Relaxed structures: Fd-3m Ge(100) on Pa-3 RuS2(100)

2 cells of Ge(100) on 1 of RuS2(100), with [010] along [010]; the film is strained by −0.7% and −0.7% in the plane and +0.7% along its normal. The learned potential PET-MAD placed the film on the substrate, for up to three pairs of terminations. DFT then relaxed up to 6 Å on each side of the interface, with the rest of the substrate held and the rest of the film rigid, and the same atoms of each slab alone.

The interface (Ge32H4Ru16S32), relaxed in r2SCAN+rVV10:
84
Lattice="5.6178 0 0 0 5.6178 0 0 0 60.48" pbc="T T F"
S 4.988 0.564 7.793
S 3.441 3.375 7.797
Ru 5.586 2.696 8.494
Ru 2.845 5.503 8.496
S 2.179 2.099 8.999
S 0.631 4.908 9.001
S 4.995 2.156 10.564
S 3.435 4.965 10.567
Ru 2.824 2.804 11.208
Ru 5.607 5.613 11.207
S 2.17 0.631 11.848
S 0.641 3.44 11.847
S 4.989 0.629 13.391
S 3.438 3.438 13.391
Ru 2.809 0 14.019
Ru 0 2.809 14.019
S 2.18 2.18 14.648
S 0.629 4.989 14.648
S 4.989 2.18 16.2
S 3.438 4.989 16.2
Ru 0 0 16.828
Ru 2.809 2.809 16.828
S 2.18 0.629 17.457
S 0.629 3.438 17.457
S 4.989 0.629 19.009
S 3.438 3.438 19.009
Ru 2.809 0 19.637
Ru 0 2.809 19.637
S 2.18 2.18 20.266
S 0.629 4.989 20.266
S 4.989 2.18 21.817
S 3.438 4.989 21.817
Ru 0 0 22.446
Ru 2.809 2.809 22.446
S 2.18 0.629 23.075
S 0.629 3.438 23.075
S 4.993 0.632 24.626
S 3.445 3.44 24.626
Ru 2.822 5.616 25.241
Ru 0.004 2.804 25.257
S 2.186 2.188 25.865
S 0.639 4.979 25.868
S 4.997 2.191 27.504
S 3.45 4.999 27.454
Ru 2.787 2.809 28.108
Ru 0.061 5.604 28.08
S 2.136 0.7 28.606
S 0.633 3.422 28.712
Ge 3.24 3.659 30.411
Ge 4.964 5.518 30.436
Ge 4.104 1.776 31.837
Ge 1.298 4.55 31.782
Ge 2.643 0.387 33.234
Ge 5.577 3.119 33.251
Ge 4.109 4.56 34.642
Ge 1.302 1.743 34.738
Ge 5.512 0.345 36.11
Ge 2.704 3.153 36.11
Ge 4.108 1.749 37.535
Ge 1.299 4.558 37.535
Ge 2.704 0.345 38.96
Ge 5.512 3.153 38.96
Ge 1.299 1.749 40.385
Ge 4.108 4.558 40.385
Ge 5.512 0.345 41.81
Ge 2.704 3.153 41.81
Ge 4.108 1.749 43.235
Ge 1.299 4.558 43.235
Ge 2.704 0.345 44.66
Ge 5.512 3.153 44.66
Ge 1.299 1.749 46.085
Ge 4.108 4.558 46.085
Ge 5.513 0.346 47.51
Ge 2.704 3.154 47.51
Ge 4.107 1.748 48.939
Ge 1.298 4.557 48.939
Ge 2.701 0.347 50.356
Ge 5.51 3.155 50.356
Ge 1.313 1.766 51.742
Ge 4.122 4.575 51.742
H 0.485 0.938 52.709
H 2.166 2.618 52.663
H 3.294 3.747 52.709
H 4.975 5.426 52.663

The strained slab of Fd-3m Ge(100) alone (Ge32H4), relaxed in r2SCAN+rVV10:
36
Lattice="5.6178 0 0 0 5.6178 0 0 0 35.84" pbc="T T F"
Ge 3.155 3.461 6.672
Ge 4.871 5.178 7.488
Ge 4.097 1.744 8.288
Ge 1.438 4.402 8.29
Ge 2.692 0.299 9.763
Ge 5.614 2.994 9.763
Ge 4.166 4.467 11.144
Ge 1.362 1.664 11.254
Ge 5.572 0.256 12.622
Ge 2.763 3.065 12.622
Ge 4.167 1.66 14.047
Ge 1.358 4.469 14.047
Ge 2.763 0.256 15.472
Ge 5.572 3.065 15.472
Ge 1.358 1.66 16.897
Ge 4.167 4.469 16.897
Ge 5.572 0.256 18.322
Ge 2.763 3.065 18.322
Ge 4.167 1.66 19.747
Ge 1.358 4.469 19.747
Ge 2.763 0.256 21.172
Ge 5.572 3.065 21.172
Ge 1.358 1.66 22.597
Ge 4.167 4.469 22.597
Ge 5.572 0.257 24.022
Ge 2.763 3.066 24.022
Ge 4.166 1.66 25.451
Ge 1.357 4.469 25.451
Ge 2.76 0.258 26.867
Ge 5.569 3.067 26.867
Ge 1.372 1.677 28.254
Ge 4.181 4.486 28.254
H 0.545 0.849 29.22
H 2.225 2.529 29.175
H 3.354 3.658 29.22
H 5.034 5.338 29.175
